Relaxed structures: Pnma Sb2Se3(100) on F-43m GaP(100)

2 cells of Sb2Se3(100) on 6 of GaP(100), with [010] along [01-1]; the film is strained by −0.9% and −3.7% in the plane and +2.6% along its normal. The learned potential PET-MAD placed the film on the substrate, for up to three pairs of terminations. DFT then relaxed up to 6 Å on each side of the interface, with the rest of the substrate held and the rest of the film rigid, and the same atoms of each slab alone.

The interface (42 Ga, 42 P, 32 Sb and 48 Se atoms), relaxed in r2SCAN+rVV10:
164
Lattice="0 7.6854 0 -11.5282 -3.8427 0 0 0 56" pbc="T T F"
Ga -9.606 -1.92 6.572
Ga -5.764 1.923 6.572
Ga -1.921 5.766 6.572
P -5.759 -0.251 6.703
P -9.603 0.254 6.702
P -1.918 0.254 6.702
P -9.601 3.591 6.703
P -1.916 3.591 6.703
P -5.761 4.096 6.702
Ga -7.68 -0.001 8.149
Ga -11.523 3.842 8.149
Ga -3.838 3.842 8.149
Ga -11.525 -0.002 8.15
Ga -3.84 -0.002 8.15
Ga -7.683 3.841 8.15
P -11.521 -1.923 9.534
P -7.687 -1.923 9.533
P -7.679 1.92 9.534
P -3.845 1.92 9.533
P -3.836 5.762 9.534
P -0.002 5.763 9.533
Ga -9.602 -1.922 10.889
Ga -5.763 -1.921 10.881
Ga -9.605 1.922 10.881
Ga -5.759 1.921 10.889
Ga -1.92 1.922 10.881
Ga -1.917 5.763 10.889
P -9.607 0 12.242
P -5.764 0 12.242
P -1.921 0 12.242
P -9.607 3.843 12.242
P -5.764 3.843 12.242
P -1.921 3.843 12.242
Ga -7.685 0 13.601
Ga -3.843 0 13.601
Ga 0 0 13.601
Ga -7.685 3.843 13.601
Ga -3.843 3.843 13.601
Ga 0 3.843 13.601
P -7.685 -1.921 14.959
P -7.685 1.921 14.959
P -3.843 1.921 14.959
P 0 1.921 14.959
P -3.843 5.764 14.959
P 0 5.764 14.959
Ga -9.607 -1.921 16.318
Ga -5.764 -1.921 16.318
Ga -9.607 1.921 16.318
Ga -5.764 1.921 16.318
Ga -1.921 1.921 16.318
Ga -1.921 5.764 16.318
P -9.607 0 17.677
P -5.764 0 17.677
P -1.921 0 17.677
P -9.607 3.843 17.677
P -5.764 3.843 17.677
P -1.921 3.843 17.677
Ga -11.517 0 19.018
Ga -3.849 0 19.025
Ga -11.517 3.843 19.035
Ga -3.852 3.843 19.035
Ga -7.687 0 19.061
Ga -7.689 3.843 19.066
P -11.498 -1.908 20.366
P -11.498 1.909 20.366
P -3.849 1.915 20.381
P -3.849 5.771 20.381
P -7.699 -1.918 20.456
P -7.699 1.918 20.456
Ga -1.893 1.927 21.701
Ga -1.893 5.759 21.701
Ga -9.654 -1.88 21.838
Ga -5.738 -1.872 21.792
Ga -9.654 1.881 21.838
Ga -5.738 1.874 21.792
P -1.568 0 23.053
P -2.215 3.843 23.077
P -5.541 3.844 23.214
P -9.453 0 23.327
P -5.915 0.001 23.275
P -9.914 3.843 23.277
Ga -7.74 3.844 23.362
Ga -3.693 -0.001 23.645
Ga -0.118 3.844 23.806
Se -3.539 1.923 25.604
Se -3.539 5.769 25.605
Sb -5.327 3.846 26.351
Se -0.452 0.003 26.53
Se -0.323 3.844 26.501
Sb -5.362 0.003 26.607
Se -7.299 -1.91 27.674
Se -7.296 1.917 27.674
Sb -1.8 1.912 27.735
Sb -1.795 5.776 27.735
Sb -9.445 0.006 28.728
Sb -9.588 3.85 28.681
Se -4.271 3.847 28.823
Se -4.107 0.004 28.912
Se -11.016 -1.914 29.827
Se -11.017 1.926 29.826
Sb -6.119 -1.952 30.009
Sb -6.116 1.957 30.008
Se -7.991 3.845 30.843
Se -7.989 0.003 30.904
Se -2.241 1.93 31.811
Se -2.241 5.772 31.811
Sb -0.419 0.024 32.634
Sb -0.419 3.867 32.634
Se -5.194 0.015 32.809
Se -5.194 3.858 32.809
Se -9.996 -1.917 33.783
Se -9.996 1.926 33.783
Sb -3.783 1.937 34.013
Sb -3.783 5.78 34.013
Sb -7.684 0.019 34.784
Sb -7.684 3.862 34.784
Se -1.494 0.023 35.015
Se -1.494 3.866 35.015
Se -6.291 -1.903 36
Se -6.291 1.94 36
Sb -11.059 -1.909 36.172
Sb -11.059 1.934 36.172
Se -9.239 0.026 36.984
Se -9.239 3.869 36.984
Se -3.472 1.952 37.967
Se -3.472 5.795 37.967
Sb -5.292 0.015 38.793
Sb -5.292 3.857 38.793
Se -0.52 0.015 38.967
Se -0.52 3.858 38.967
Se -7.251 -1.898 39.939
Se -7.251 1.945 39.939
Sb -1.93 1.94 40.168
Sb -1.93 5.783 40.168
Sb -9.55 0.019 40.946
Sb -9.55 3.862 40.946
Se -4.223 0.003 41.175
Se -4.223 3.846 41.175
Se -10.951 -1.903 42.154
Se -10.951 1.94 42.154
Sb -6.185 -1.905 42.324
Sb -6.185 1.937 42.324
Se -8.001 0.008 43.148
Se -8.001 3.851 43.148
Se -2.241 1.93 44.121
Se -2.241 5.772 44.121
Sb -0.387 0.008 44.985
Sb -0.387 3.851 44.985
Se -5.244 0.007 45.195
Se -5.244 3.85 45.195
Se -9.979 -1.917 46.118
Se -9.979 1.926 46.118
Sb -3.72 1.929 46.32
Sb -3.72 5.772 46.32
Sb -7.455 0.01 47.32
Se -1.541 0.003 47.306
Se -1.541 3.846 47.306
Sb -7.455 3.853 47.32
Sb -10.973 -1.911 48.5
Sb -10.973 1.932 48.5
Se -6.163 -1.914 48.588
Se -6.163 1.929 48.588
Se -9.265 0.01 49.425
Se -9.265 3.852 49.425

The strained slab of Pnma Sb2Se3(100) alone (32 Sb and 48 Se atoms), relaxed in r2SCAN+rVV10:
80
Lattice="0 7.6854 0 -11.5282 -3.8427 0 0 0 38.4" pbc="T T F"
Se -3.439 1.938 7.294
Se -3.439 5.781 7.295
Se -0.347 0.016 8.119
Se -0.348 3.859 8.119
Sb -5.148 0.017 8.203
Sb -5.148 3.861 8.203
Se -7.232 -1.907 9.406
Se -7.233 1.936 9.405
Sb -1.626 1.937 9.393
Sb -1.626 5.78 9.394
Sb -9.43 0.016 10.395
Sb -9.431 3.859 10.395
Se -4.169 0.015 10.578
Se -4.168 3.859 10.579
Se -10.952 -1.906 11.51
Se -10.952 1.937 11.51
Sb -6.098 -1.907 11.735
Sb -6.099 1.935 11.735
Se -7.967 0.014 12.592
Se -7.967 3.858 12.592
Se -2.189 1.943 13.513
Se -2.189 5.786 13.513
Sb -0.367 0.037 14.336
Sb -0.367 3.88 14.336
Se -5.142 0.029 14.511
Se -5.142 3.871 14.511
Se -9.944 -1.903 15.485
Se -9.944 1.939 15.485
Sb -3.731 1.95 15.714
Sb -3.731 5.793 15.714
Sb -7.632 0.032 16.486
Sb -7.632 3.875 16.486
Se -1.442 0.037 16.717
Se -1.442 3.879 16.717
Se -6.239 -1.889 17.702
Se -6.239 1.953 17.702
Sb -11.007 -1.896 17.874
Sb -11.007 1.947 17.874
Se -9.187 0.04 18.685
Se -9.187 3.882 18.685
Se -3.42 1.965 19.669
Se -3.42 5.808 19.669
Sb -5.24 0.028 20.494
Sb -5.24 3.871 20.494
Se -0.468 0.028 20.669
Se -0.468 3.871 20.669
Se -7.199 -1.885 21.641
Se -7.199 1.958 21.641
Sb -1.878 1.954 21.87
Sb -1.878 5.796 21.87
Sb -9.498 0.032 22.648
Sb -9.498 3.875 22.648
Se -4.17 0.017 22.877
Se -4.17 3.859 22.877
Se -10.899 -1.89 23.855
Se -10.899 1.953 23.855
Sb -6.133 -1.892 24.025
Sb -6.133 1.951 24.025
Se -7.949 0.021 24.85
Se -7.949 3.864 24.85
Se -2.189 1.943 25.823
Se -2.189 5.786 25.823
Sb -0.335 0.021 26.686
Sb -0.335 3.864 26.686
Se -5.192 0.02 26.896
Se -5.192 3.863 26.896
Se -9.927 -1.904 27.82
Se -9.927 1.939 27.82
Sb -3.668 1.942 28.022
Sb -3.668 5.785 28.022
Sb -7.403 0.023 29.022
Se -1.489 0.016 29.007
Sb -7.403 3.866 29.022
Se -1.489 3.859 29.007
Sb -10.921 -1.897 30.201
Sb -10.921 1.945 30.201
Se -6.111 -1.9 30.29
Se -6.111 1.942 30.29
Se -9.213 0.023 31.127
Se -9.213 3.865 31.127

The interface (42 Ga, 42 P, 32 Sb and 48 Se atoms), relaxed in r2SCAN+rVV10:
164
Lattice="0 7.6854 0 -11.5282 -3.8427 0 0 0 60.48" pbc="T T F"
P -5.761 -0.011 7.879
P -9.604 3.831 7.879
P -1.919 3.831 7.879
Ga -7.219 -0.002 9.572
Ga -4.31 -0.001 9.577
Ga -11.062 3.841 9.572
Ga -8.153 3.842 9.577
Ga -3.376 3.841 9.572
Ga -0.467 3.842 9.577
P -11.526 -1.923 10.854
P -7.686 -1.921 10.854
P -7.683 1.92 10.854
P -3.843 1.922 10.854
P -3.841 5.763 10.854
P 0 5.765 10.854
Ga -9.606 -1.896 12.235
Ga -9.606 1.894 12.233
Ga -5.763 1.947 12.235
Ga -1.92 1.894 12.233
Ga -5.763 5.737 12.233
Ga -1.92 5.79 12.235
P -9.608 -0.001 13.604
P -5.765 -0.001 13.577
P -1.922 -0.001 13.604
P -9.608 3.842 13.577
P -5.765 3.842 13.604
P -1.922 3.842 13.577
Ga -7.685 0 14.943
Ga -3.843 0 14.943
Ga 0 0 14.943
Ga -7.685 3.843 14.943
Ga -3.843 3.843 14.943
Ga 0 3.843 14.943
P -7.685 -1.921 16.302
P -7.685 1.921 16.302
P -3.843 1.921 16.302
P 0 1.921 16.302
P -3.843 5.764 16.302
P 0 5.764 16.302
Ga -9.607 -1.921 17.66
Ga -5.764 -1.921 17.66
Ga -9.607 1.921 17.66
Ga -5.764 1.921 17.66
Ga -1.921 1.921 17.66
Ga -1.921 5.764 17.66
P -9.607 0 19.019
P -5.764 0 19.019
P -1.921 0 19.019
P -9.607 3.843 19.019
P -5.764 3.843 19.019
P -1.921 3.843 19.019
Ga -7.685 0 20.377
Ga -3.843 0 20.377
Ga 0 0 20.377
Ga -7.685 3.843 20.377
Ga -3.843 3.843 20.377
Ga 0 3.843 20.377
P -11.526 -1.922 21.726
P -7.677 -1.919 21.736
P -7.664 1.921 21.737
P -3.863 1.92 21.749
P -0.032 5.765 21.715
P -3.841 5.766 21.78
Ga -9.628 1.923 23.02
Ga -9.595 -1.908 23.082
Ga -5.79 -1.914 23.138
Ga -1.924 1.909 23.078
Ga -5.768 1.923 23.161
Ga -1.896 5.766 23.151
P -9.642 0.041 24.423
P -9.657 3.821 24.4
P -5.779 -0.015 24.548
P -1.939 0.028 24.496
P -1.913 3.803 24.465
P -5.767 3.87 24.535
Ga -11.527 -0.459 25.749
Ga -7.75 0.386 25.75
Ga -7.758 3.487 25.695
Ga -0.005 0.458 25.752
Ga -3.85 -0.021 25.939
Ga -3.808 3.899 25.892
P -3.219 5.772 27.151
P -10.881 -1.922 27.327
P -8.212 1.97 27.346
Se -3.82 1.954 27.334
Se -4.664 5.436 28.844
Sb -6.176 2.453 29.001
Sb -6.616 -0.365 29.496
Se -1.596 -0.284 29.708
Se -1.593 3.553 29.713
Se -8.433 1.586 30.732
Se -8.624 -2.387 30.811
Sb -2.571 1.633 31.201
Sb -2.681 5.462 31.172
Sb -10.443 -0.396 31.78
Se -5.483 -0.38 31.819
Sb -10.573 3.439 31.836
Se -5.467 3.47 31.874
Sb -7.037 1.628 33.018
Se -0.561 1.567 32.991
Se -0.625 5.367 33.035
Sb -7.276 -2.36 33.071
Se -9.134 -0.388 33.981
Se -9.129 3.426 33.998
Se -3.494 1.522 34.944
Se -3.494 5.364 34.944
Sb -1.672 -0.384 35.768
Sb -1.672 3.459 35.768
Se -6.447 -0.392 35.943
Se -6.447 3.45 35.943
Se -11.25 -2.324 36.917
Se -11.25 1.518 36.917
Sb -5.037 1.529 37.146
Sb -5.037 5.372 37.146
Sb -8.938 -0.389 37.918
Sb -8.938 3.454 37.918
Se -2.747 -0.385 38.149
Se -2.747 3.458 38.149
Se -7.544 -2.311 39.134
Se -7.544 1.532 39.134
Sb -0.783 1.526 39.306
Sb -0.783 5.369 39.306
Se -10.492 -0.381 40.117
Se -10.492 3.461 40.117
Se -4.725 1.544 41.101
Se -4.725 5.387 41.101
Sb -6.545 -0.393 41.926
Sb -6.545 3.45 41.926
Se -1.773 -0.393 42.101
Se -1.773 3.45 42.101
Se -8.504 -2.306 43.073
Se -8.504 1.537 43.073
Sb -3.183 1.533 43.302
Sb -3.183 5.375 43.302
Sb -10.803 -0.389 44.08
Sb -10.803 3.454 44.08
Se -5.476 -0.405 44.309
Se -5.476 3.438 44.309
Se -0.676 1.532 45.287
Se -0.676 5.375 45.287
Sb -7.438 -2.313 45.457
Sb -7.438 1.53 45.457
Se -9.255 -0.4 46.282
Se -9.255 3.443 46.282
Se -3.494 1.522 47.255
Se -3.494 5.364 47.255
Sb -1.64 -0.4 48.118
Sb -1.64 3.443 48.118
Se -6.497 -0.401 48.328
Se -6.497 3.442 48.328
Se -11.232 -2.325 49.252
Se -11.232 1.518 49.252
Sb -4.973 1.521 49.454
Sb -4.973 5.364 49.454
Se -2.795 -0.405 50.439
Se -2.795 3.438 50.439
Sb -8.708 -0.398 50.454
Sb -8.708 3.445 50.454
Sb -0.698 1.524 51.633
Sb -0.698 5.367 51.633
Se -7.416 -2.321 51.721
Se -7.416 1.521 51.721
Se -10.518 -0.398 52.559
Se -10.518 3.444 52.559
